Relaxed surfaces of ScZr2Ni (Cmcm)

Miller indices refer to the conventional cell with roughly a = 3.2 Å, b = 10.6 Å, c = 9.3 Å. A slab's termination, or an adsorbate's site, needn't be the most stable one. Unless it was free, the lattice is the bulk crystal's, which may come from another functional.

A (010) slab (4 Ni, 4 Sc and 8 Zr atoms), relaxed in r2SCAN:
16
Lattice="3.2391 0 0 0 9.2846 0 0 0 23.9149" pbc="T T F"
Sc 0 6.963 7.704
Zr 1.62 0.553 8.165
Zr 1.62 4.089 8.165
Ni 0 2.321 9.014
Ni 1.62 6.963 9.572
Zr 0 5.095 10.521
Zr 0 8.831 10.521
Sc 1.62 2.321 11.09
Sc 1.62 6.963 12.824
Zr 0 0.453 13.394
Zr 0 4.189 13.394
Ni 1.62 2.321 14.343
Ni 0 6.963 14.901
Zr 1.62 5.195 15.75
Zr 1.62 8.732 15.75
Sc 0 2.321 16.211

A (010) slab with H2O added as an adsorbate (2 H, 8 Ni, 1 O, 8 Sc and 16 Zr atoms), relaxed in r2SCAN with the first 16 atoms held:
35
Lattice="6.4781 0 0 0 9.2846 0 0 0 23.9149" pbc="T T F"
Sc 0 6.963 6.454
Sc 3.239 6.963 6.454
Zr 1.62 0.553 6.915
Zr 4.859 0.553 6.915
Zr 1.62 4.089 6.915
Zr 4.859 4.089 6.915
Ni 0 2.321 7.764
Ni 3.239 2.321 7.764
Ni 1.62 6.963 8.322
Ni 4.859 6.963 8.322
Zr 0 5.095 9.271
Zr 3.239 5.095 9.271
Zr 0 8.831 9.271
Zr 3.239 8.831 9.271
Sc 1.62 2.321 9.84
Sc 4.859 2.321 9.84
Sc 1.619 6.918 11.507
Sc 4.858 6.978 11.605
Zr 0 4.191 12.139
Zr 3.239 4.192 12.139
Zr 3.258 0.476 12.151
Zr 6.458 0.476 12.151
Ni 4.858 2.318 13.045
Ni 1.619 2.287 13.147
Ni 0.145 7.053 13.667
Ni 3.094 7.053 13.666
Zr 4.859 5.312 14.425
Zr 1.619 5.159 14.489
Zr 4.858 8.721 14.455
Zr 1.62 8.774 14.809
Sc 3.265 2.353 14.973
Sc 6.451 2.354 14.973
O 1.613 8.015 17.012
H 0.842 7.429 17.088
H 2.393 7.442 17.101

A (010) slab with H2O added as an adsorbate (2 H, 8 Ni, 1 O, 8 Sc and 16 Zr atoms), relaxed in r2SCAN with the first 16 atoms held:
35
Lattice="6.4781 0 0 0 9.2846 0 0 0 23.9149" pbc="T T F"
Sc 0 6.963 6.454
Sc 3.239 6.963 6.454
Zr 1.62 0.553 6.915
Zr 4.859 0.553 6.915
Zr 1.62 4.089 6.915
Zr 4.859 4.089 6.915
Ni 0 2.321 7.764
Ni 3.239 2.321 7.764
Ni 1.62 6.963 8.322
Ni 4.859 6.963 8.322
Zr 0 5.095 9.271
Zr 3.239 5.095 9.271
Zr 0 8.831 9.271
Zr 3.239 8.831 9.271
Sc 1.62 2.321 9.84
Sc 4.859 2.321 9.84
Sc 4.858 6.964 11.537
Sc 1.619 6.964 11.573
Zr 3.237 0.473 12.155
Zr 6.474 0.473 12.156
Zr 3.24 4.17 12.154
Zr 6.472 4.17 12.157
Ni 1.617 2.323 13.137
Ni 4.853 2.32 13.11
Ni 3.318 6.964 13.63
Ni 6.395 6.965 13.631
Zr 1.618 5.267 14.444
Zr 1.615 8.658 14.452
Zr 4.854 5.16 14.562
Zr 4.856 8.77 14.557
Sc 3.24 2.324 15.036
Sc 6.468 2.324 15.029
O 1.611 2.342 16.778
H 1.592 3.156 17.316
H 1.625 1.558 17.359

A (010) slab with H2O added as an adsorbate (2 H, 8 Ni, 1 O, 8 Sc and 16 Zr atoms), relaxed in r2SCAN with the first 16 atoms held:
35
Lattice="6.4781 0 0 0 9.2846 0 0 0 23.9149" pbc="T T F"
Sc 0 6.963 6.454
Sc 3.239 6.963 6.454
Zr 1.62 0.553 6.915
Zr 4.859 0.553 6.915
Zr 1.62 4.089 6.915
Zr 4.859 4.089 6.915
Ni 0 2.321 7.764
Ni 3.239 2.321 7.764
Ni 1.62 6.963 8.322
Ni 4.859 6.963 8.322
Zr 0 5.095 9.271
Zr 3.239 5.095 9.271
Zr 0 8.831 9.271
Zr 3.239 8.831 9.271
Sc 1.62 2.321 9.84
Sc 4.859 2.321 9.84
Sc 1.623 6.96 11.566
Sc 4.855 6.96 11.566
Zr 0 0.463 12.145
Zr 0 4.179 12.143
Zr 3.239 0.485 12.155
Zr 3.239 4.156 12.151
Ni 1.548 2.318 13.129
Ni 4.93 2.318 13.129
Ni 0 6.966 13.641
Ni 3.239 6.965 13.64
Zr 1.624 5.2 14.487
Zr 4.854 5.2 14.487
Zr 1.626 8.728 14.506
Zr 4.852 8.728 14.506
Sc 3.239 2.3 14.915
Sc 0 2.306 15.185
O 0 2 17.407
H 0.773 1.428 17.568
H 5.706 1.428 17.568

A (010) slab with NH3 added as an adsorbate (3 H, 1 N, 8 Ni, 8 Sc and 16 Zr atoms), relaxed in r2SCAN with the first 16 atoms held:
36
Lattice="6.4781 0 0 0 9.2846 0 0 0 23.9149" pbc="T T F"
Sc 0 6.963 6.454
Sc 3.239 6.963 6.454
Zr 1.62 0.553 6.915
Zr 4.859 0.553 6.915
Zr 1.62 4.089 6.915
Zr 4.859 4.089 6.915
Ni 0 2.321 7.764
Ni 3.239 2.321 7.764
Ni 1.62 6.963 8.322
Ni 4.859 6.963 8.322
Zr 0 5.095 9.271
Zr 3.239 5.095 9.271
Zr 0 8.831 9.271
Zr 3.239 8.831 9.271
Sc 1.62 2.321 9.84
Sc 4.859 2.321 9.84
Sc 1.623 6.912 11.507
Sc 4.861 6.979 11.61
Zr 0.009 4.198 12.138
Zr 3.248 4.197 12.137
Zr 3.269 0.474 12.15
Zr 6.464 0.47 12.152
Ni 4.869 2.322 13.026
Ni 1.626 2.288 13.118
Ni 0.157 7.06 13.674
Ni 3.092 7.064 13.672
Zr 4.864 5.312 14.418
Zr 1.631 5.172 14.497
Zr 4.866 8.723 14.469
Zr 1.626 8.791 14.836
Sc 3.265 2.352 14.955
Sc 6.464 2.357 14.954
N 1.626 8.197 17.142
H 0.89 7.521 17.331
H 2.516 7.774 17.391
H 1.478 9.004 17.74

A (010) slab with NH3 added as an adsorbate (3 H, 1 N, 8 Ni, 8 Sc and 16 Zr atoms), relaxed in r2SCAN with the first 16 atoms held:
36
Lattice="6.4781 0 0 0 9.2846 0 0 0 23.9149" pbc="T T F"
Sc 0 6.963 6.454
Sc 3.239 6.963 6.454
Zr 1.62 0.553 6.915
Zr 4.859 0.553 6.915
Zr 1.62 4.089 6.915
Zr 4.859 4.089 6.915
Ni 0 2.321 7.764
Ni 3.239 2.321 7.764
Ni 1.62 6.963 8.322
Ni 4.859 6.963 8.322
Zr 0 5.095 9.271
Zr 3.239 5.095 9.271
Zr 0 8.831 9.271
Zr 3.239 8.831 9.271
Sc 1.62 2.321 9.84
Sc 4.859 2.321 9.84
Sc 1.624 6.964 11.565
Sc 4.854 6.964 11.563
Zr 0.001 0.463 12.138
Zr 3.239 0.485 12.149
Zr 0.001 4.179 12.137
Zr 3.239 4.159 12.15
Ni 1.54 2.322 13.128
Ni 4.944 2.322 13.134
Ni 3.241 6.965 13.642
Ni 6.477 6.965 13.632
Zr 1.624 5.2 14.491
Zr 4.855 5.199 14.491
Zr 1.626 8.729 14.492
Zr 4.853 8.731 14.492
Sc 3.24 2.322 14.898
Sc 0.005 2.324 15.21
N 0.003 2.287 17.531
H 0.844 1.834 17.879
H 5.682 1.762 17.879
H 6.441 3.227 17.918

A (010) slab (6 Ni, 6 Sc and 12 Zr atoms), relaxed in r2SCAN:
24
Lattice="3.2391 0 0 0 9.2846 0 0 0 29.2068" pbc="T T F"
Sc 0 6.963 7.716
Zr 1.62 0.545 8.153
Zr 1.62 4.097 8.153
Ni 0 2.321 8.994
Ni 1.62 6.963 9.59
Zr 0 5.082 10.528
Zr 0 8.845 10.528
Sc 1.62 2.321 11.081
Sc 1.62 6.963 12.776
Zr 0 0.505 13.391
Zr 0 4.138 13.391
Ni 1.62 2.321 14.346
Ni 0 6.963 14.861
Zr 1.62 5.147 15.816
Zr 1.62 8.78 15.816
Sc 0 2.321 16.431
Sc 0 6.963 18.125
Zr 1.62 0.44 18.679
Zr 1.62 4.203 18.679
Ni 0 2.321 19.617
Ni 1.62 6.963 20.212
Zr 0 5.188 21.053
Zr 0 8.739 21.053
Sc 1.62 2.321 21.49

A (041) slab (8 Ni, 8 Sc and 16 Zr atoms), relaxed in r2SCAN:
32
Lattice="3.2391 0 0 1.6195 19.3086 0 0 0 27.3905" pbc="T T F"
Sc 1.62 17.184 7.755
Zr 3.239 14.73 8.903
Ni 3.239 17.93 9.499
Zr 3.239 0.487 9.919
Zr 3.239 11.316 9.911
Ni 1.62 13.255 10.243
Sc 1.62 8.373 10.256
Zr 1.62 16.364 10.929
Zr 3.239 5.722 11.448
Ni 3.239 8.91 12.053
Sc 3.239 13.835 12.233
Zr 3.239 2.338 12.389
Zr 1.62 10.992 12.441
Sc 3.239 18.824 12.556
Ni 1.62 4.331 12.802
Zr 1.62 7.383 13.456
Zr 1.62 16.276 13.934
Ni 3.239 0.02 14.588
Sc 3.239 4.836 14.834
Zr 1.62 12.668 14.95
Zr 1.62 2.013 15.001
Sc 3.239 9.825 15.157
Ni 3.239 14.749 15.337
Zr 3.239 17.938 15.942
Zr 1.62 7.296 16.461
Ni 1.62 10.405 17.148
Sc 1.62 15.286 17.134
Zr 1.62 3.864 17.472
Zr 3.239 12.344 17.48
Ni 3.239 5.73 17.892
Zr 3.239 8.93 18.487
Sc 1.62 6.475 19.635

A (021) slab (6 Ni, 6 Sc and 12 Zr atoms), relaxed in r2SCAN:
24
Lattice="3.2391 0 0 1.6195 10.6869 0 0 0 29.6415" pbc="T T F"
Sc 1.62 8.94 7.792
Zr 3.239 1.33 9.269
Ni 3.239 10.101 9.301
Zr 3.239 6.828 9.497
Zr 1.62 8.95 11.069
Zr 3.239 3.749 11.166
Ni 1.62 5.798 11.172
Sc 1.62 1.055 12.033
Sc 3.239 6.85 12.95
Zr 1.62 4.081 13.786
Ni 3.239 2.048 13.923
Zr 1.62 9.543 14.01
Zr 1.62 0.939 15.632
Ni 3.239 8.434 15.718
Zr 1.62 6.401 15.856
Sc 3.239 3.631 16.691
Sc 1.62 9.427 17.608
Ni 1.62 4.684 18.47
Zr 3.239 6.733 18.475
Zr 1.62 1.531 18.573
Zr 3.239 3.653 20.145
Ni 3.239 0.381 20.34
Zr 3.239 9.152 20.373
Sc 1.62 1.542 21.85

A (130) slab (10 Ni, 10 Sc and 20 Zr atoms), relaxed in r2SCAN:
40
Lattice="7.184 0 0 0 9.2846 0 0 0 26.1271" pbc="T T F"
Ni 1.962 6.963 7.694
Sc 4.458 6.963 7.824
Zr 0.067 5.24 8.218
Zr 0.067 8.687 8.218
Zr 2.812 0.497 8.608
Zr 2.812 4.146 8.608
Ni 1.148 2.321 8.984
Sc 5.741 2.321 8.971
Ni 6.662 6.963 9.922
Sc 2.194 6.963 10.138
Zr 4.924 5.082 10.42
Zr 4.924 8.845 10.42
Zr 0.669 0.488 10.902
Zr 0.669 4.155 10.902
Sc 3.432 2.321 11.179
Ni 6.027 2.321 11.516
Ni 4.558 6.963 12.272
Sc 0.004 6.963 12.488
Zr 2.768 5.121 12.832
Zr 2.768 8.806 12.832
Zr 5.64 0.478 13.295
Zr 5.64 4.164 13.295
Sc 1.221 2.321 13.639
Ni 3.851 2.321 13.855
Ni 2.382 6.963 14.611
Sc 4.976 6.963 14.948
Zr 0.556 5.13 15.225
Zr 0.556 8.797 15.225
Zr 3.485 0.44 15.707
Zr 3.485 4.202 15.707
Sc 6.214 2.321 15.989
Ni 1.747 2.321 16.205
Ni 0.077 6.963 17.143
Sc 2.667 6.963 17.156
Zr 5.596 5.139 17.519
Zr 5.596 8.788 17.519
Zr 1.157 0.598 17.909
Zr 1.157 4.044 17.909
Sc 3.951 2.321 18.303
Ni 6.447 2.321 18.434
